Relaxed structures: amorphous SiO2/HfO2 with an oxide layer of 75% In and 25% Sc

Each slab has the added oxide between SiO2 below and HfO2 above. Learned potentials melted, quenched and relaxed it. DFT then relaxed only its middle, for up to 12 steps.

A slab (Hf24In6O108Sc2Si24), relaxed in r2SCAN:
164
Lattice="10.5 0 0 0 10.5 0 0 0 29" pbc="T T F"
O 1.272 0.677 5.341
O 3.287 2.171 5.308
O 3.533 9.895 5.252
O 3.229 7.18 5.601
O 9.991 2.781 5.695
O 2.45 4.68 5.818
Si 2.821 0.724 5.855
O 9.232 0.253 6.044
O 5.011 3.895 5.995
Si 0.002 1.269 6.102
O 7.404 2.807 6.151
Si 3.462 3.5 6.214
Si 3.416 8.642 6.282
Si 2.376 6.126 6.512
Si 8.826 3.444 6.622
O 8.62 5.064 6.721
O 0.836 6.633 6.675
Si 6.089 3.212 6.999
O 1.993 8.897 7.078
O 4.726 8.61 7.215
O 7.237 9.408 7.169
Si 8.752 9.887 7.343
O 6.768 6.92 7.415
O 3.221 0.674 7.461
O 9.786 8.64 7.516
Si 0.744 7.982 7.605
O 0.48 1.343 7.661
O 5.498 1.942 7.821
O 3.233 3.182 7.814
Si 7.53 5.58 7.837
Si 6.188 8.374 7.833
O 6.457 4.384 8.05
O 3.021 6.167 8.027
O 9.069 2.975 8.164
Si 3.953 1.817 8.363
O 8.807 0.345 8.662
Si 9.789 1.639 8.722
O 1.091 7.567 9.138
O 8.27 5.714 9.278
Si 2.472 6.772 9.441
O 6.109 8.501 9.438
O 3.79 1.81 9.946
O 3.614 7.759 9.977
O 10.385 1.857 10.169
Si 4.896 8.548 10.5
O 2.187 5.7 10.607
Si 8.142 5.309 10.832
O 4.51 10.039 10.825
Si 3.928 0.944 11.316
O 8.228 3.712 11.252
O 6.601 5.649 11.28
O 9.299 6.07 11.63
In 1.045 2.142 11.749
O 5.386 7.863 11.885
O 2.533 0.836 12.061
Si 2.554 5.289 12.128
O 5.085 1.582 12.268
O 4.159 5.536 12.345
Si 5.573 6.306 12.3
O 1.982 3.84 12.415
Si 8.435 3.177 12.753
O 9.854 2.409 12.957
O 6.668 10.042 13.21
O 7.436 2.014 13.276
O 1.78 6.272 13.263
Si 6.138 1.049 13.368
In 10.158 5.734 13.415
O 6.267 6.538 13.764
O 10.462 9.979 13.789
O 8.362 4.365 13.879
Sc 7.322 8.395 13.951
O 9.353 7.53 14.122
In 9.491 1.102 14.623
Si 10.09 8.816 14.827
O 5.513 1.197 14.864
O 10.472 4.529 15.132
O 4.167 5.043 15.118
In 2.766 6.592 15.126
O 0.771 1.854 15.261
O 8.653 9.503 15.416
O 6.191 8.424 15.628
O 3.32 8.522 15.686
In 4.592 3.042 15.773
O 6.397 4.044 15.824
Hf 5.903 6.064 15.773
O 3.333 1.362 15.999
Hf 8.402 4.188 16.039
O 0.667 8.448 15.964
Sc 4.74 10.043 15.96
O 8.405 2.081 16.17
Si 1.79 1.595 16.408
Si 0.853 4.439 16.487
O 7.789 6.064 16.514
O 1.705 5.75 16.649
O 1.916 3.202 17.045
In 7.616 9.018 17.136
O 4.814 6.575 17.292
O 10.068 4.094 17.442
Hf 2.119 8.901 17.374
O 6.241 0.19 17.506
O 1.307 0.42 17.455
O 3.8 9.985 17.751
O 4.525 3.384 17.97
O 9.053 10.455 18.017
Hf 7.754 1.511 18.068
O 7.724 3.544 18.335
O 9.829 6.999 18.267
O 2.596 7.274 18.569
O 6.576 8.145 18.703
Hf 2.72 3.425 19.1
Hf 4.719 6.965 19.168
O 1.034 9.025 19.235
Hf 4.924 0.147 19.305
Hf 0.083 0.255 19.292
O 1.033 2.18 19.365
Hf 9.975 3.608 19.404
Hf 5.881 3.753 19.428
O 1.231 4.838 19.434
Hf 8.119 6.994 19.36
O 6.327 1.708 19.546
O 6.436 5.679 19.514
Hf 0.815 6.914 19.489
O 9.082 1.763 19.822
O 3.696 1.718 19.869
O 3.933 5.026 19.871
O 9.113 5.296 20.028
O 8.948 8.672 20.034
O 4.243 8.825 19.968
O 5.168 0.012 21.525
O 10.42 0.003 21.539
O 5.169 3.51 21.526
O 10.422 3.504 21.542
O 5.17 7.011 21.522
O 10.421 7.006 21.542
O 2.641 0.006 21.72
O 7.893 0.016 21.732
O 2.644 3.51 21.724
O 7.895 3.512 21.73
O 2.641 7.009 21.719
O 7.897 7.014 21.731
Hf 3.761 1.759 22.006
Hf 9.012 1.762 22.026
Hf 3.76 5.261 22.006
Hf 9.012 5.262 22.026
Hf 3.76 8.759 22.004
Hf 9.011 8.765 22.025
Hf 1.179 0.005 23.119
Hf 6.42 0.014 23.114
Hf 1.181 3.506 23.121
Hf 6.422 3.513 23.113
Hf 1.18 7.007 23.121
Hf 6.422 7.014 23.11
O 2.331 1.756 23.538
O 5.13 1.766 23.482
O 7.572 1.766 23.548
O 10.389 1.756 23.495
O 2.327 5.26 23.538
O 5.129 5.266 23.48
O 7.569 5.264 23.543
O 10.384 5.255 23.499
O 2.328 8.754 23.538
O 5.129 8.764 23.478
O 7.569 8.765 23.544
O 10.384 8.762 23.498

A slab (Hf24In6O108Sc2Si24), relaxed in r2SCAN:
164
Lattice="10.5 0 0 0 10.5 0 0 0 29" pbc="T T F"
O 6.418 1.572 5.37
O 6.151 4.342 5.396
O 4.098 6.416 5.372
O 1.29 6.825 5.416
O 8.534 3.008 5.543
O 9.166 7.465 5.516
O 7.341 9.453 5.677
O 0.769 2.7 5.942
Si 6.956 3.012 5.94
O 6.619 6.899 5.948
O 4.811 10.078 5.936
O 10.021 4.987 6.005
Si 5.498 5.743 6.004
Si 6.309 0.128 6.13
Si 10.364 6.546 6.146
Si 2.75 7.057 6.111
Si 7.791 7.989 6.23
O 2.774 8.665 6.341
O 2.642 0.963 6.4
Si 9.867 3.431 6.351
Si 3.431 10.082 6.764
Si 2.055 2.389 6.899
O 3.116 3.634 6.919
O 5.06 5.32 7.51
O 2.64 6.227 7.504
O 6.863 2.955 7.573
O 6.517 0.387 7.715
O 10.346 6.828 7.757
O 8.091 8.083 7.838
O 9.66 3.035 7.926
Si 3.524 4.917 7.863
O 3.594 10.123 8.371
O 1.585 2.335 8.457
Si 6.589 1.735 8.6
Si 9.029 7.041 8.677
O 8.13 5.674 8.851
Si 0.26 2.954 9.172
O 3.538 4.245 9.319
O 5.234 2.178 9.387
O 7.756 1.452 9.619
O 0.687 4.382 9.879
Si 3.59 9.714 9.926
O 5.978 4.614 10.039
Si 4.762 3.579 10.118
O 9.258 7.681 10.15
Si 7.498 5.049 10.214
O 4.321 8.297 10.345
O 10.141 2.01 10.357
O 2.11 9.826 10.509
O 8.357 3.798 10.729
Si 8.579 2.185 10.802
O 6.918 8.726 10.823
O 4.818 0.012 10.89
Si 1.391 4.819 11.305
O 7.463 6.2 11.348
Si 8.099 7.702 11.291
Si 5.423 8.975 11.368
O 2.921 5.264 11.47
O 4.546 3.084 11.665
O 0.596 6.097 12.003
Si 1.414 9.761 12.012
In 5.851 1.515 12.137
O 7.894 1.613 12.133
O 1.38 3.435 12.234
O 10.349 9.579 12.167
O 1.843 0.724 12.592
O 2.13 8.392 12.702
O 8.4 7.928 12.85
O 5.384 8.995 12.945
Sc 3.437 4.273 13.178
Si 1.38 6.972 13.165
Si 1.412 2.133 13.277
O 2.376 5.947 14.004
O 2.728 2.59 14.101
In 9.63 9.165 14.111
O 5.905 1.554 14.179
O 0.118 2.177 14.171
In 7.237 7.08 14.313
O 0.423 7.372 14.415
O 4.805 3.928 14.589
O 5.199 6.884 14.636
In 4.293 8.748 14.781
O 8.218 0.366 14.941
Si 7.18 1.589 15.22
O 0.384 10.232 15.275
O 3.417 10.487 15.352
In 4.157 1.924 15.482
O 8.188 2.799 15.514
O 7.289 5.46 15.495
O 8.2 8.394 15.546
Hf 10.102 1.483 15.981
Hf 5.223 5.284 15.954
Hf 1.622 6.262 16.002
O 2.812 7.909 16.221
O 2.957 4.767 16.345
O 6.379 1.131 16.601
O 10.27 5.778 16.643
Sc 1.771 9.744 16.612
O 5.523 8.857 16.721
Hf 7.388 9.731 16.77
Hf 8.288 4.392 16.949
O 6.219 3.986 17.148
O 1.383 1.144 17.224
O 10.071 3.201 17.173
O 9.03 0.377 17.419
O 4.028 2.528 17.531
O 4.565 6.204 17.664
O 0.362 8.613 17.755
Hf 4.258 8.17 18.067
O 1.866 6.175 18.248
O 8.271 5.985 18.287
O 3.071 9.838 18.3
Hf 3.152 4.603 18.374
Hf 10.359 6.445 18.57
O 7.778 8.983 18.571
O 8.002 3.067 18.687
Hf 2.923 1.345 18.769
Hf 5.949 2.776 18.772
O 1.872 3.132 18.977
Hf 9.677 9.704 18.962
Hf 10.093 2.856 19.115
O 4.841 1.256 19.582
O 4.847 4.246 19.559
O 10.395 0.958 19.73
O 10.25 4.732 19.692
In 7.337 7.158 19.692
O 5.375 7.959 19.661
O 9.724 7.866 19.831
O 3.468 2.778 21.362
O 8.718 2.778 21.365
O 3.468 6.28 21.362
O 8.718 6.279 21.364
O 3.469 9.778 21.361
O 8.719 9.776 21.364
O 0.746 2.775 21.564
O 5.997 2.777 21.56
O 0.746 6.275 21.562
O 5.997 6.276 21.559
O 0.747 9.775 21.561
O 5.997 9.777 21.558
Hf 4.886 1.028 21.846
Hf 10.136 1.023 21.849
Hf 4.885 4.528 21.845
Hf 4.884 8.027 21.844
Hf 10.134 8.024 21.849
Hf 10.134 4.524 21.85
Hf 2.222 2.774 22.949
Hf 7.471 2.776 22.95
Hf 2.222 6.274 22.949
Hf 7.471 6.276 22.949
Hf 2.223 9.773 22.948
Hf 7.47 9.776 22.948
O 3.519 1.026 23.318
O 8.768 1.025 23.322
O 3.517 4.527 23.317
O 8.767 4.528 23.323
O 3.518 8.027 23.32
O 8.767 8.027 23.324
O 1.077 1.024 23.374
O 6.326 1.027 23.371
O 1.076 4.525 23.377
O 6.326 4.528 23.373
O 1.078 8.024 23.374
O 6.326 8.027 23.371

A slab (Hf24In6O108Sc2Si24), relaxed in r2SCAN:
164
Lattice="10.5 0 0 0 10.5 0 0 0 29" pbc="T T F"
O 2.559 4.74 5.382
O 4.433 6.752 5.395
O 5.259 4.156 5.451
O 10.474 4.151 5.719
Si 4.066 5.213 5.829
O 2.59 8.597 5.828
O 5.955 1.586 5.936
O 5.133 9.379 5.891
O 7.864 3.404 6.129
O 10.284 9.016 6.106
Si 4.122 8.143 6.234
Si 6.244 3.152 6.316
Si 1.242 4.993 6.333
O 0.971 6.608 6.365
O 7.634 10.082 6.393
Si 6.064 0.06 6.55
Si 1.165 8.214 6.536
Si 9.262 3.897 6.793
Si 8.955 9.348 7.032
O 3.843 5.244 7.428
O 9.126 5.378 7.435
O 8.441 7.936 7.606
O 4.256 7.725 7.833
O 5.896 3.523 7.862
O 1.379 4.453 7.885
O 5.434 0.229 8.049
O 9.848 2.943 8.008
O 1.408 8.662 8.069
O 6.817 6.023 8.209
O 9.446 10.3 8.246
Si 8.358 6.497 8.286
Si 3.867 6.323 8.622
Si 6.134 4.733 8.923
Si 0.545 3.571 8.982
O 2.405 6.462 9.246
Si 5.869 0.855 9.518
Si 1.74 7.917 9.548
O 1.587 2.519 9.587
O 4.869 5.483 9.647
O 7.495 0.863 9.668
Si 8.978 0.152 9.763
O 8.809 6.437 9.826
O 7.384 4.198 9.869
O 5.318 2.273 10.214
O 10.163 4.265 10.175
O 3.055 8.648 10.172
O 10.22 0.957 10.423
O 5.082 10.274 10.419
Si 8.709 4.939 10.457
O 0.65 7.737 10.704
Si 1.2 1.497 10.787
O 8.771 9.437 10.828
O 2.436 0.471 10.948
Si 3.618 9.864 10.999
Si 5.133 2.648 11.819
O 8.473 5.143 12.04
O 1.827 4.965 12.144
O 1.081 2.334 12.155
O 3.612 2.984 12.258
O 6.036 3.904 12.318
In 0.537 6.525 12.417
Si 8.538 9.317 12.425
O 4.164 9.523 12.495
O 5.645 1.316 12.616
O 6.92 9.379 12.614
Si 2.107 3.506 12.682
Si 5.567 10.226 12.928
Si 7.497 4.207 13.003
O 9.306 7.986 13.08
O 8.261 2.824 13.154
O 9.275 10.43 13.392
O 1.726 7.685 13.784
O 2 10.24 14.165
O 1.828 3.349 14.3
O 7.259 5.166 14.316
O 4.579 7.058 14.288
O 10.358 5.662 14.386
Hf 0.284 9.37 14.414
O 5.494 10.24 14.548
Si 2.951 7.1 14.694
In 8.906 1.88 14.769
In 8.705 6.74 14.975
In 2.022 1.448 15.133
O 2.826 5.555 15.137
In 5.623 5.604 15.608
O 10.49 0.775 15.65
In 5.117 8.573 15.672
Hf 1.065 4.755 15.764
O 6.937 7.485 15.827
O 10.082 8.198 15.807
O 3.807 2.055 15.946
O 7.131 2.268 15.89
O 9.983 3.328 15.921
Sc 5.576 1.151 15.971
O 3.066 8.122 16.021
O 5.908 4.368 17.213
O 1.369 6.259 17.217
O 5.904 9.733 17.215
O 1.625 3.439 17.278
Hf 10.454 2.124 17.498
O 8.551 6.316 17.471
O 5.009 6.871 17.531
O 1.794 0.987 17.61
O 8.609 1.189 17.66
Sc 10.309 7.457 17.798
O 5.333 1.682 17.932
Hf 3.338 2.498 17.941
Hf 7.194 2.76 18.033
Hf 7.104 7.909 17.969
Hf 2.909 7.457 18.05
O 8.862 8.886 18.139
O 9.229 3.531 18.439
O 1.266 8.621 18.556
O 3.651 9.315 18.795
O 3.804 3.984 19.033
Hf 5.206 5.309 19.112
Hf 5.266 10.494 19.167
Hf 8.656 5.272 19.267
Hf 1.86 10.36 19.265
Hf 8.566 10.49 19.265
O 10.484 0.928 19.531
O 6.874 4.094 19.504
O 6.819 9.275 19.521
O 3.437 1.238 19.65
O 10.165 6.532 19.645
O 6.971 6.628 19.57
O 7.029 1.336 19.672
O 3.6 6.605 19.675
O 1.702 0.099 21.336
O 5.2 0.1 21.335
O 8.703 0.1 21.336
O 1.7 5.351 21.334
O 5.201 5.351 21.334
O 8.702 5.351 21.333
O 1.701 2.625 21.528
O 5.201 2.626 21.53
O 8.699 2.626 21.527
O 1.7 7.877 21.526
O 5.201 7.877 21.529
O 8.7 7.876 21.527
Hf 3.45 1.51 21.819
Hf 6.95 1.511 21.819
Hf 10.449 1.511 21.817
Hf 3.45 6.762 21.816
Hf 6.95 6.762 21.817
Hf 10.45 6.761 21.816
Hf 1.701 4.097 22.917
Hf 5.201 4.097 22.917
Hf 8.701 4.098 22.917
Hf 1.701 9.347 22.918
Hf 5.202 9.347 22.919
Hf 8.702 9.347 22.919
O 3.451 0.141 23.294
O 6.95 0.14 23.293
O 10.451 0.141 23.293
O 3.451 2.95 23.343
O 6.95 2.949 23.346
O 10.45 2.95 23.34
O 3.45 5.391 23.291
O 6.952 5.391 23.29
O 10.45 5.391 23.291
O 3.45 8.199 23.342
O 6.951 8.199 23.344
O 10.451 8.199 23.342

A slab (Hf24In6O108Sc2Si24), relaxed in r2SCAN:
164
Lattice="10.5 0 0 0 10.5 0 0 0 29" pbc="T T F"
O 8.712 0.802 5.28
O 3.571 0.845 5.447
O 0.924 1.578 5.394
O 3.072 6.178 5.436
O 9.361 3.34 5.522
O 2.744 3.464 5.535
O 8.337 8.736 5.721
O 6.132 10.405 5.678
O 0.664 5.128 5.843
Si 9.87 1.815 5.859
O 8.807 6.131 5.931
O 4.128 8.732 5.905
Si 2.43 1.911 5.964
Si 7.721 10.218 6.023
Si 2.249 4.91 6.084
Si 4.583 10.281 6.205
Si 9.651 4.77 6.265
Si 3.612 7.319 6.492
Si 8.448 7.494 6.761
O 4.711 6.505 7.37
O 9.931 1.533 7.463
O 7.008 7.413 7.455
O 2.352 7.602 7.501
O 2.51 1.845 7.591
O 7.852 10.403 7.636
O 2.392 4.998 7.709
O 4.439 0.126 7.808
O 9.295 4.494 7.838
O 9.434 7.773 8.039
O 7.606 2.42 8.132
O 6.715 4.896 8.22
Si 6.062 6.389 8.23
Si 8.604 1.15 8.317
Si 2.115 6.365 8.54
Si 3.667 1.329 8.609
Si 7.96 3.932 8.59
O 4.771 2.489 8.985
O 0.704 6.457 9.286
Si 9.909 7.373 9.5
O 5.741 7.002 9.695
O 9.018 0.756 9.818
O 3.144 6.47 9.802
O 2.992 0.603 9.892
O 8.347 3.92 10.164
O 8.813 6.513 10.313
O 10.229 8.78 10.265
Si 4.822 3.166 10.492
O 5.06 4.752 10.471
Si 4.558 6.274 10.549
Si 9.54 10.103 10.886
Si 8.843 5.107 11.153
O 6.002 2.453 11.272
O 3.383 3.097 11.282
In 2.523 10.186 11.579
O 0.295 0.35 11.671
O 10.276 4.908 11.829
O 8.269 9.889 11.821
In 7.376 1.247 11.955
O 4.46 6.898 12.03
O 7.715 5.22 12.336
O 3.933 1.065 12.689
Si 3.115 2.521 12.756
O 9.083 1.969 12.854
O 1.498 2.208 12.87
Si 0.079 1.389 12.987
O 4.91 9.287 12.998
O 6.696 7.449 13.315
Si 5.092 7.707 13.28
O 2.098 9.332 13.285
Si 7.73 6.252 13.565
Hf 0.228 5.349 13.727
Si 4.918 0.227 13.781
O 6.479 0.71 13.795
O 2.054 6.048 13.797
O 9.269 6.794 13.836
O 3.628 3.337 14.001
O 0.06 0.636 14.423
O 9.897 3.863 14.605
O 4.496 7.267 14.732
In 8.462 0.459 14.973
O 7.471 5.672 15.067
In 2.039 10.411 15.092
O 4.148 0.356 15.161
Hf 2.528 6.731 15.529
O 8.909 9.068 15.47
O 0.503 6.054 15.918
In 3.444 3.053 16
Hf 8.961 7.261 16.024
O 7.699 1.985 16.075
Sc 8.677 3.717 16.093
O 3.591 5.195 16.228
O 1.911 8.645 16.216
In 5.61 6.142 16.323
O 1.989 1.596 16.409
O 7.224 7.579 16.974
O 6.499 4.514 17.183
O 10.33 3.342 17.285
O 4.604 2.767 17.64
O 8.838 5.303 17.636
Sc 6.458 1.786 17.834
O 4.824 7.474 17.757
O 9.959 7.487 17.797
O 0.174 10.467 17.879
O 5.153 10.48 17.896
Hf 0.545 5.189 17.958
Hf 1.109 8.657 18.11
O 7.687 0.152 18.186
Hf 0.943 1.935 18.175
O 2.066 6.701 18.18
Hf 6.404 8.93 18.274
O 2.001 3.84 18.49
Si 7.505 4.59 18.453
O 7.692 3.043 18.789
O 2.588 1.523 19.338
O 2.667 9.008 19.279
Hf 3.787 3.34 19.387
Hf 3.75 7.109 19.355
Hf 3.962 0.093 19.494
Hf 8.896 6.931 19.542
Hf 9.233 10.405 19.451
O 7.314 5.681 19.615
O 7.861 8.648 19.639
O 4.429 5.24 19.698
O 10.288 1.592 19.849
O 10.44 5.553 19.821
O 5.155 1.783 19.935
O 5.131 8.749 19.931
O 10.424 8.753 19.918
O 3.912 0.026 21.573
O 9.165 0.02 21.572
O 3.913 3.514 21.564
O 9.168 3.532 21.564
O 3.919 7.003 21.57
O 9.171 7.031 21.562
O 1.191 0.022 21.778
O 6.437 0.024 21.768
O 1.19 3.525 21.766
O 6.442 3.523 21.752
O 1.198 7.026 21.763
O 6.444 7.019 21.753
Hf 0.078 5.277 22.049
Hf 5.322 5.269 22.048
Hf 0.078 1.775 22.056
Hf 5.321 1.774 22.054
Hf 0.078 8.772 22.061
Hf 5.329 8.768 22.051
Hf 7.906 3.527 23.144
Hf 7.912 7.022 23.144
Hf 2.663 0.021 23.162
Hf 7.909 0.024 23.152
Hf 2.662 3.521 23.153
Hf 2.661 7.017 23.155
O 3.952 1.774 23.53
O 9.198 1.781 23.518
O 3.951 5.26 23.524
O 9.198 5.281 23.515
O 3.953 8.764 23.518
O 9.201 8.773 23.528
O 1.511 1.775 23.587
O 6.759 1.78 23.577
O 1.508 5.275 23.582
O 6.757 5.274 23.573
O 1.513 8.767 23.592
O 6.762 8.77 23.576

A slab (Hf24In6O108Sc2Si24), relaxed in r2SCAN:
164
Lattice="10.5 0 0 0 10.5 0 0 0 29" pbc="T T F"
O 4.519 5.859 5.207
O 6.736 7.377 5.346
O 4.384 8.617 5.308
O 4.951 3.143 5.541
O 5.227 0.574 5.743
O 8.844 5.83 5.684
Si 5.155 7.275 5.73
O 8.979 3.137 5.883
O 2.621 10.382 5.995
O 0.638 4.596 6.14
Si 4.517 4.554 6.198
Si 4.161 9.939 6.215
Si 8.043 7.101 6.28
O 9.036 8.365 6.343
O 8.569 0.456 6.389
Si 9.541 4.578 6.399
O 1.422 2.11 6.45
Si 5.426 1.963 6.558
Si 8.461 1.982 6.905
O 3.075 4.313 6.891
Si 1.598 0.597 7.031
Si 1.624 3.633 7.005
O 6.899 2.22 7.124
Si 9.264 9.726 7.179
O 0.322 10.137 7.224
O 5.689 4.797 7.305
O 5.017 7.252 7.356
O 7.51 6.721 7.778
O 4.508 1.939 7.912
O 4.37 9.854 7.854
O 9.303 4.631 8.033
Si 6.006 6.187 8.077
O 9.339 2.092 8.286
O 2.257 0.732 8.51
O 1.1 3.578 8.558
O 8.564 9.489 8.646
Si 3.866 0.668 8.696
Si 10.008 3.449 8.918
O 5.723 6.137 9.64
O 6.483 3.682 10.049
O 4.447 0.801 10.215
Si 8.676 9.536 10.245
O 9.826 3.282 10.492
O 10.256 9.732 10.543
In 6.416 1.823 10.723
Si 6.155 5.072 10.782
O 8.151 8.138 10.866
O 7.762 0.189 10.971
O 7.456 5.7 11.547
O 4.947 4.992 11.843
O 2.104 10.353 11.77
Si 0.522 10.214 11.889
O 2.608 2.641 12.031
Si 9.647 2.677 11.993
Si 8.116 7.064 12.061
Hf 3.607 1.08 12.222
O 10.236 1.138 12.246
O 8.024 2.56 12.296
O 9.615 6.702 12.55
O 5.704 1.321 12.615
O 10.238 3.73 13.025
O 0.242 9.04 12.99
Sc 7.635 0.62 13.197
O 1.612 6.713 13.339
In 1.729 3.864 13.409
O 7.335 7.712 13.354
Si 4.807 5.258 13.45
Si 0.166 7.5 13.491
O 4.303 6.83 13.705
O 3.596 4.385 14.014
O 6.248 5.012 14.126
O 3.458 0.771 14.258
In 7.523 3.463 14.331
Si 2.854 7.148 14.341
O 8.643 9.687 14.513
O 6.194 9.877 14.46
O 8.624 1.687 14.63
O 2.637 8.724 14.58
Si 7.332 8.728 14.623
O 10.209 7.369 15.046
Si 2.55 10.243 15.155
O 1.033 0.229 15.381
O 1.136 4.096 15.395
Sc 9.615 0.487 15.806
O 2.632 6.391 15.765
In 5.322 0.708 15.859
O 6.448 2.434 15.886
In 8.817 6.286 15.979
O 7.347 7.895 16.027
O 8.168 4.4 16.146
Si 2.222 4.887 16.256
O 3.602 10.165 16.443
O 3.56 4.099 16.686
O 6.075 10.091 17.595
O 9.162 1.949 17.712
Hf 7.233 3.166 17.663
O 1.373 5.012 17.714
O 9.063 9.813 17.695
O 9.101 7.172 17.937
O 5.375 1.962 18.013
In 3.593 8.721 17.962
O 1.59 10.087 18.001
O 1.885 7.549 18.106
O 5.385 7.535 18.067
Hf 7.221 8.544 18.096
O 1.986 2.395 18.27
Hf 3.93 3.303 18.409
Hf 0.154 3.391 18.432
Hf 0.216 8.735 18.43
O 5.891 4.479 18.499
O 8.71 4.32 18.641
Hf 5.59 0.6 19.499
Hf 8.931 0.688 19.473
Hf 1.993 0.779 19.53
Hf 1.932 6.084 19.503
Hf 5.293 6.14 19.521
O 3.805 10.13 19.473
O 3.584 4.89 19.571
Hf 9.093 5.972 19.608
O 7.316 9.846 19.742
O 7.278 2.004 19.809
O 0.313 4.79 19.904
O 7.232 7.012 19.858
O 0.069 10.022 19.943
O 0.1 2.063 19.982
O 0.171 7.333 20.003
O 3.657 7.32 20.037
O 3.763 2.031 20.082
O 1.954 6.146 21.648
O 8.946 6.143 21.649
O 1.958 0.89 21.673
O 5.45 0.888 21.674
O 8.945 0.888 21.675
O 5.447 6.141 21.652
O 1.956 8.673 21.846
O 5.459 8.671 21.849
O 8.954 8.671 21.847
O 1.954 3.417 21.858
O 5.45 3.414 21.868
O 8.95 3.414 21.863
Hf 0.205 7.556 22.126
Hf 3.706 7.554 22.128
Hf 7.205 7.553 22.131
Hf 0.203 2.302 22.155
Hf 3.701 2.299 22.16
Hf 7.199 2.3 22.161
Hf 1.953 4.895 23.237
Hf 5.45 4.895 23.244
Hf 8.951 4.894 23.239
Hf 1.957 10.132 23.25
Hf 5.457 10.132 23.253
Hf 8.955 10.132 23.252
O 0.204 0.928 23.625
O 3.704 0.926 23.634
O 7.199 0.928 23.636
O 0.201 6.186 23.598
O 3.699 6.186 23.605
O 7.199 6.187 23.607
O 0.204 3.747 23.673
O 3.698 3.744 23.68
O 7.202 3.747 23.679
O 0.206 8.984 23.664
O 3.708 8.982 23.664
O 7.208 8.983 23.67

A slab (Hf24In6O108Sc2Si24), relaxed in r2SCAN:
164
Lattice="10.5 0 0 0 10.5 0 0 0 29" pbc="T T F"
O 7.79 6.24 5.408
O 10.41 6.859 5.399
O 4.939 6.402 5.46
O 6.233 4.165 5.633
O 9.533 4.225 5.739
O 2.525 7.428 5.783
O 0.733 9.463 5.77
O 2.498 0.951 5.949
O 7.831 2.153 6.03
Si 6.339 5.727 5.964
Si 9.263 5.832 5.991
O 10.414 1.648 6.055
Si 0.988 7.881 6.119
O 5.089 1.95 6.192
Si 1.001 0.464 6.396
Si 6.422 2.822 6.501
Si 9.294 2.764 6.464
Si 3.802 6.824 6.575
Si 3.625 1.691 6.86
O 2.949 3.075 7.347
O 4.55 7.909 7.541
O 3.467 5.588 7.609
O 6.349 5.993 7.57
O 9.305 6.053 7.615
O 0.857 7.606 7.721
O 0.977 0.293 8.002
O 1.061 4.887 7.958
O 7.126 8.416 8.045
O 3.947 0.714 8.094
O 9.174 3.035 8.088
O 6.599 3.22 8.088
Si 2.572 4.368 8.221
Si 5.906 7.375 8.275
Si 0.24 6.236 8.351
O 9.079 9.995 8.734
O 6.504 0.295 8.838
Si 7.905 3.385 9.065
Si 7.565 9.588 9.064
Si 10.49 0.051 9.29
Si 4.979 0.723 9.341
O 2.978 4.139 9.739
O 8.095 4.903 9.675
O 10.402 6.257 9.93
O 5.588 7.191 9.875
O 4.779 2.163 10.011
O 10.408 1.366 10.236
O 8.029 2.417 10.357
O 0.238 9.384 10.388
O 8.01 8.792 10.494
O 4.672 10.137 10.541
Si 4.147 3.511 10.695
Si 9.453 5.166 10.651
O 10.244 3.796 10.838
O 5.359 4.487 10.926
Si 9.497 2.356 11.132
In 6.732 5.92 11.243
O 2.183 7.468 11.344
Si 9.419 9.078 11.366
In 4.151 7.622 11.482
O 3.267 3.219 12.037
O 8.668 5.594 11.988
Si 5.075 10.362 12.149
O 10.055 7.788 12.159
O 9.174 10.216 12.429
Si 1.129 7.62 12.547
O 6.458 9.757 12.509
O 4.88 1.35 12.683
O 9.223 2.337 12.698
O 5.586 6.833 12.653
O 3.868 9.42 12.789
O 2.313 0.97 13.131
Si 3.5 2.102 13.168
O 1.087 6.343 13.545
O 1.509 8.848 13.624
Si 2.654 10.007 13.789
In 7.794 10.438 13.931
Sc 9.536 5.768 14.058
Si 8.876 2.466 14.316
O 7.871 6.857 14.359
O 7.231 2.151 14.452
O 3.849 2.645 14.627
Hf 5.758 6.605 14.745
O 9.36 3.917 14.777
O 3.862 7.273 14.787
O 9.532 1.108 14.967
O 5.784 4.699 15.007
O 3.116 10.212 15.279
Hf 2.006 6.997 15.404
Hf 5.538 2.81 15.582
O 7.105 9.467 15.564
O 10.216 6.478 15.813
O 2.436 5.247 15.962
Sc 8.336 7.645 16.157
O 6.523 6.889 16.621
O 5.106 1.214 16.902
In 9.76 0.495 17.025
O 1.954 8.37 16.955
O 7.914 1.442 17.212
Hf 3.086 10.136 17.29
O 4.849 3.741 17.384
O 1.239 0.546 17.489
O 8.166 4.069 17.498
O 4.88 9.161 17.494
O 8.515 9.27 17.541
Hf 6.598 10.376 17.53
O 1.132 3.456 17.558
Hf 10.044 4.921 17.662
Hf 2.827 4.829 17.83
In 6.41 5.242 17.967
O 8.969 6.619 17.991
O 4.116 6.255 18.31
O 1.224 5.946 18.425
O 3.203 1.141 18.824
O 9.894 1.443 19.015
Hf 1.325 2.102 19.001
Hf 4.827 2.361 19.01
Hf 8.173 2.574 18.982
In 1.285 7.919 18.972
Hf 4.907 7.885 19.071
O 6.47 1.265 19.189
Hf 8.265 8.007 19.175
O 6.596 6.726 19.37
O 3.076 8.936 19.43
O 6.589 9.224 19.418
O 3.026 3.618 19.497
O 6.444 3.79 19.546
O 9.847 4.01 19.48
O 10.071 8.87 19.596
O 1.276 2.613 21.175
O 4.774 2.611 21.175
O 8.275 2.612 21.177
O 1.273 7.862 21.177
O 4.775 7.862 21.179
O 8.275 7.862 21.179
O 1.278 5.138 21.369
O 4.775 5.137 21.372
O 8.276 5.135 21.375
O 1.276 10.387 21.372
O 4.778 10.387 21.371
O 8.275 10.386 21.376
Hf 3.026 4.023 21.66
Hf 6.524 4.024 21.66
Hf 10.027 4.024 21.66
Hf 3.026 9.274 21.66
Hf 6.525 9.273 21.665
Hf 10.026 9.273 21.663
Hf 1.277 1.36 22.759
Hf 4.776 1.358 22.759
Hf 8.275 1.358 22.76
Hf 1.277 6.607 22.759
Hf 4.775 6.608 22.761
Hf 8.277 6.608 22.761
O 10.026 2.65 23.13
O 3.025 2.651 23.132
O 6.522 2.65 23.131
O 3.022 7.901 23.131
O 6.525 7.9 23.136
O 10.026 7.898 23.134
O 3.027 0.211 23.185
O 6.525 0.211 23.19
O 10.026 0.21 23.186
O 3.026 5.46 23.188
O 6.524 5.461 23.185
O 10.029 5.458 23.185
